Relaxed structures from a DFT study of the Ru vacancy on Ru/Si-terminated Pnma Ru2Si(010)

They can include metastable forms and reference structures, such as a clean host or a free molecule. Learned potentials proposed many of the starting structures, and made any amorphous part.

A slab (Ru79Si40), relaxed in r2SCAN with the first 48 atoms held:
119
Lattice="10.5297 -7.3918 0 10.5297 7.3918 0 0 0 23" pbc="T T F"
Si 6.32 -4.418 6.5
Si 11.585 -4.418 6.5
Ru 8.776 -4.179 6.5
Ru 14.041 -4.179 6.5
Ru 5.338 -2.126 6.5
Ru 10.603 -2.126 6.5
Ru 15.868 -2.126 6.5
Ru 2.706 -1.57 6.5
Ru 7.971 -1.57 6.5
Ru 13.236 -1.57 6.5
Ru 18.501 -1.57 6.5
Ru 0.879 0.483 6.5
Ru 6.144 0.483 6.5
Ru 11.409 0.483 6.5
Ru 16.673 0.483 6.5
Si 3.688 0.722 6.5
Si 8.952 0.722 6.5
Si 14.217 0.722 6.5
Si 19.482 0.722 6.5
Si 6.32 2.974 6.5
Si 11.585 2.974 6.5
Ru 8.776 3.213 6.5
Ru 14.041 3.213 6.5
Ru 10.603 5.266 6.5
Ru 10.456 -5.266 8.503
Ru 7.019 -3.213 8.503
Ru 12.283 -3.213 8.503
Si 9.475 -2.974 8.503
Si 14.74 -2.974 8.503
Si 1.577 -0.722 8.503
Si 6.842 -0.722 8.503
Si 12.107 -0.722 8.503
Si 17.372 -0.722 8.503
Ru 4.386 -0.483 8.503
Ru 9.651 -0.483 8.503
Ru 14.916 -0.483 8.503
Ru 20.181 -0.483 8.503
Ru 2.559 1.57 8.503
Ru 7.824 1.57 8.503
Ru 13.088 1.57 8.503
Ru 18.353 1.57 8.503
Ru 5.191 2.126 8.503
Ru 10.456 2.126 8.503
Ru 15.721 2.126 8.503
Ru 7.019 4.179 8.503
Ru 12.283 4.179 8.503
Si 9.475 4.418 8.503
Si 14.74 4.418 8.503
Si 6.302 -4.418 10.491
Si 11.578 -4.406 10.498
Ru 8.755 -4.176 10.483
Ru 14.019 -4.232 10.512
Ru 15.867 -2.152 10.511
Ru 5.332 -2.134 10.516
Ru 10.602 -2.122 10.502
Ru 2.697 -1.554 10.529
Ru 7.963 -1.555 10.507
Ru 13.234 -1.579 10.516
Ru 18.489 -1.571 10.492
Ru 0.887 0.486 10.519
Ru 6.087 0.496 10.511
Ru 11.412 0.503 10.482
Ru 16.652 0.475 10.486
Si 3.641 0.698 10.531
Si 8.967 0.719 10.492
Si 14.196 0.708 10.506
Si 19.485 0.725 10.486
Si 6.339 2.962 10.499
Si 11.593 3.025 10.537
Ru 8.78 3.217 10.488
Ru 14.03 3.202 10.488
Ru 10.592 5.277 10.522
Ru 7.844 1.576 12.436
Ru 18.34 1.594 12.438
Ru 10.444 -5.275 12.452
Ru 7.022 -3.216 12.504
Ru 12.269 -3.189 12.524
Si 9.456 -3.03 12.511
Si 14.701 -3.037 12.499
Si 6.823 -0.675 12.507
Si 17.348 -0.675 12.515
Si 12.084 -0.636 12.51
Ru 9.674 -0.499 12.513
Ru 14.923 -0.508 12.515
Ru 20.119 -0.49 12.491
Ru 13.092 1.606 12.471
Ru 5.199 2.114 12.523
Ru 10.469 2.115 12.454
Ru 15.731 2.085 12.46
Ru 7.04 4.178 12.509
Ru 12.321 4.25 12.535
Si 14.725 4.306 12.53
Si 1.494 -0.664 12.646
Ru 4.375 -0.539 12.567
Ru 2.543 1.553 12.571
Si 9.462 4.353 12.557
Ru 5.358 -2.113 14.369
Ru 10.58 -2.096 14.408
Ru 15.844 -2.119 14.394
Ru 7.971 -1.668 14.365
Ru 18.485 -1.652 14.384
Ru 13.185 -1.531 14.398
Si 4.024 0.941 14.41
Ru 10.6 5.356 14.382
Ru 11.111 -6.747 14.514
Si 6.29 -4.332 14.5
Ru 8.827 -4.325 14.497
Si 11.515 -4.327 14.526
Ru 14.022 -4.142 14.527
Si 8.962 0.541 14.545
Ru 6.412 0.601 14.528
Ru 11.426 0.643 14.516
Si 14.203 0.625 14.51
Ru 16.737 0.599 14.502
Si 19.29 0.589 14.52
Ru 8.855 2.986 14.517
Ru 14.144 2.998 14.534
Si 6.35 3.087 14.524
Si 11.55 3.091 14.466

A slab (Ru79Si40), relaxed in r2SCAN with the first 48 atoms held:
119
Lattice="10.5297 -7.3918 0 10.5297 7.3918 0 0 0 23" pbc="T T F"
Si 6.32 -4.418 6.5
Si 11.585 -4.418 6.5
Ru 8.776 -4.179 6.5
Ru 14.041 -4.179 6.5
Ru 5.338 -2.126 6.5
Ru 10.603 -2.126 6.5
Ru 15.868 -2.126 6.5
Ru 2.706 -1.57 6.5
Ru 7.971 -1.57 6.5
Ru 13.236 -1.57 6.5
Ru 18.501 -1.57 6.5
Ru 0.879 0.483 6.5
Ru 6.144 0.483 6.5
Ru 11.409 0.483 6.5
Ru 16.673 0.483 6.5
Si 3.688 0.722 6.5
Si 8.952 0.722 6.5
Si 14.217 0.722 6.5
Si 19.482 0.722 6.5
Si 6.32 2.974 6.5
Si 11.585 2.974 6.5
Ru 8.776 3.213 6.5
Ru 14.041 3.213 6.5
Ru 10.603 5.266 6.5
Ru 10.456 -5.266 8.503
Ru 7.019 -3.213 8.503
Ru 12.283 -3.213 8.503
Si 9.475 -2.974 8.503
Si 14.74 -2.974 8.503
Si 1.577 -0.722 8.503
Si 6.842 -0.722 8.503
Si 12.107 -0.722 8.503
Si 17.372 -0.722 8.503
Ru 4.386 -0.483 8.503
Ru 9.651 -0.483 8.503
Ru 14.916 -0.483 8.503
Ru 20.181 -0.483 8.503
Ru 2.559 1.57 8.503
Ru 7.824 1.57 8.503
Ru 13.088 1.57 8.503
Ru 18.353 1.57 8.503
Ru 5.191 2.126 8.503
Ru 10.456 2.126 8.503
Ru 15.721 2.126 8.503
Ru 7.019 4.179 8.503
Ru 12.283 4.179 8.503
Si 9.475 4.418 8.503
Si 14.74 4.418 8.503
Si 6.301 -4.412 10.504
Si 11.578 -4.413 10.491
Ru 8.752 -4.185 10.488
Ru 14.025 -4.205 10.506
Ru 5.34 -2.126 10.506
Ru 10.594 -2.129 10.501
Ru 15.866 -2.134 10.516
Ru 2.705 -1.559 10.521
Ru 7.96 -1.56 10.508
Ru 13.228 -1.574 10.515
Ru 18.501 -1.571 10.498
Ru 0.896 0.501 10.506
Ru 6.106 0.538 10.526
Ru 11.399 0.489 10.481
Ru 16.66 0.486 10.487
Si 3.648 0.729 10.533
Si 8.952 0.705 10.512
Si 14.203 0.711 10.499
Si 19.48 0.71 10.501
Si 6.292 2.985 10.522
Si 11.579 2.981 10.503
Ru 8.765 3.188 10.487
Ru 14.033 3.205 10.489
Ru 10.607 5.259 10.504
Ru 10.413 -5.31 12.425
Ru 7.023 -3.211 12.518
Ru 12.214 -3.181 12.509
Si 9.44 -3.045 12.531
Si 14.615 -3.027 12.521
Si 6.835 -0.675 12.514
Si 17.334 -0.696 12.519
Si 1.552 -0.643 12.532
Si 12.092 -0.624 12.522
Ru 4.41 -0.49 12.507
Ru 9.676 -0.525 12.528
Ru 14.926 -0.493 12.499
Ru 20.178 -0.532 12.515
Ru 7.847 1.567 12.49
Ru 13.094 1.601 12.466
Ru 18.338 1.56 12.46
Ru 10.47 2.091 12.462
Ru 15.716 2.1 12.473
Ru 7.091 4.193 12.491
Ru 12.285 4.203 12.524
Si 9.495 4.329 12.508
Si 14.703 4.364 12.509
Ru 2.557 1.63 12.597
Ru 5.182 2.167 12.591
Si 11.409 -4.417 14.426
Ru 15.837 -2.204 14.356
Ru 5.31 -2.141 14.393
Ru 10.588 -2.146 14.422
Ru 2.672 -1.572 14.403
Ru 7.964 -1.634 14.402
Ru 13.259 -1.564 14.35
Ru 18.482 -1.643 14.404
Ru 10.572 5.272 14.404
Si 6.288 -4.358 14.504
Ru 8.8 -4.346 14.505
Ru 6.226 0.534 14.51
Ru 0.839 0.558 14.515
Si 3.737 0.598 14.481
Si 8.939 0.571 14.53
Ru 11.445 0.609 14.518
Ru 16.718 0.56 14.5
Si 19.416 0.572 14.514
Si 14.195 0.656 14.483
Si 6.484 3.033 14.5
Ru 8.924 3.04 14.528
Si 11.569 3.07 14.518
Ru 14.072 3.104 14.508

A slab (Ru79Si40), relaxed in r2SCAN with the first 48 atoms held:
119
Lattice="10.5297 -7.3918 0 10.5297 7.3918 0 0 0 23" pbc="T T F"
Si 6.32 -4.418 6.5
Si 11.585 -4.418 6.5
Ru 8.776 -4.179 6.5
Ru 14.041 -4.179 6.5
Ru 5.338 -2.126 6.5
Ru 10.603 -2.126 6.5
Ru 15.868 -2.126 6.5
Ru 2.706 -1.57 6.5
Ru 7.971 -1.57 6.5
Ru 13.236 -1.57 6.5
Ru 18.501 -1.57 6.5
Ru 0.879 0.483 6.5
Ru 6.144 0.483 6.5
Ru 11.409 0.483 6.5
Ru 16.673 0.483 6.5
Si 3.688 0.722 6.5
Si 8.952 0.722 6.5
Si 14.217 0.722 6.5
Si 19.482 0.722 6.5
Si 6.32 2.974 6.5
Si 11.585 2.974 6.5
Ru 8.776 3.213 6.5
Ru 14.041 3.213 6.5
Ru 10.603 5.266 6.5
Ru 10.456 -5.266 8.503
Ru 7.019 -3.213 8.503
Ru 12.283 -3.213 8.503
Si 9.475 -2.974 8.503
Si 14.74 -2.974 8.503
Si 1.577 -0.722 8.503
Si 6.842 -0.722 8.503
Si 12.107 -0.722 8.503
Si 17.372 -0.722 8.503
Ru 4.386 -0.483 8.503
Ru 9.651 -0.483 8.503
Ru 14.916 -0.483 8.503
Ru 20.181 -0.483 8.503
Ru 2.559 1.57 8.503
Ru 7.824 1.57 8.503
Ru 13.088 1.57 8.503
Ru 18.353 1.57 8.503
Ru 5.191 2.126 8.503
Ru 10.456 2.126 8.503
Ru 15.721 2.126 8.503
Ru 7.019 4.179 8.503
Ru 12.283 4.179 8.503
Si 9.475 4.418 8.503
Si 14.74 4.418 8.503
Si 6.323 -4.421 10.486
Si 11.539 -4.394 10.531
Ru 8.784 -4.182 10.519
Ru 13.985 -4.192 10.511
Ru 5.328 -2.125 10.492
Ru 10.594 -2.143 10.53
Ru 15.86 -2.14 10.507
Ru 7.959 -1.582 10.522
Ru 13.23 -1.562 10.515
Ru 18.499 -1.573 10.502
Ru 2.705 -1.544 10.511
Ru 0.857 0.535 10.511
Ru 6.148 0.479 10.488
Ru 11.397 0.494 10.488
Ru 16.652 0.481 10.484
Si 3.707 0.734 10.499
Si 8.96 0.671 10.536
Si 14.199 0.722 10.491
Si 19.475 0.71 10.498
Si 6.334 2.978 10.492
Si 11.564 2.987 10.506
Ru 8.779 3.193 10.482
Ru 14.02 3.22 10.486
Ru 10.602 5.274 10.516
Ru 5.211 2.12 12.437
Ru 15.707 2.101 12.439
Ru 6.958 -3.207 12.491
Si 14.721 -3.021 12.507
Si 1.539 -0.659 12.499
Si 17.352 -0.666 12.511
Ru 9.686 -0.553 12.534
Si 12.091 -0.61 12.528
Ru 4.409 -0.483 12.51
Ru 14.918 -0.48 12.504
Ru 20.167 -0.507 12.525
Ru 2.567 1.582 12.522
Ru 7.835 1.581 12.453
Ru 13.097 1.611 12.461
Ru 18.341 1.578 12.452
Ru 10.458 2.09 12.471
Ru 7.04 4.196 12.513
Ru 12.29 4.204 12.515
Si 9.45 4.332 12.51
Si 14.716 4.371 12.515
Ru 10.441 -5.249 12.568
Ru 12.274 -3.156 12.567
Si 9.393 -3.031 12.646
Si 6.83 -0.657 12.558
Si 11.917 -4.635 14.409
Ru 5.324 -2.044 14.384
Ru 15.866 -2.027 14.366
Ru 7.968 -1.661 14.382
Ru 2.681 -1.577 14.394
Ru 13.251 -1.579 14.369
Ru 18.476 -1.601 14.408
Ru 10.552 5.224 14.398
Si 6.13 -4.285 14.52
Ru 8.482 -4.343 14.513
Ru 14.305 -4.297 14.527
Ru 0.859 0.448 14.527
Si 3.719 0.609 14.524
Si 8.916 0.604 14.465
Si 14.19 0.638 14.499
Ru 16.726 0.629 14.497
Si 19.412 0.63 14.527
Ru 6.223 0.713 14.518
Ru 11.51 0.693 14.533
Ru 8.791 3.052 14.515
Si 11.571 3.067 14.508
Ru 14.105 3.099 14.503
Si 6.327 3.156 14.546
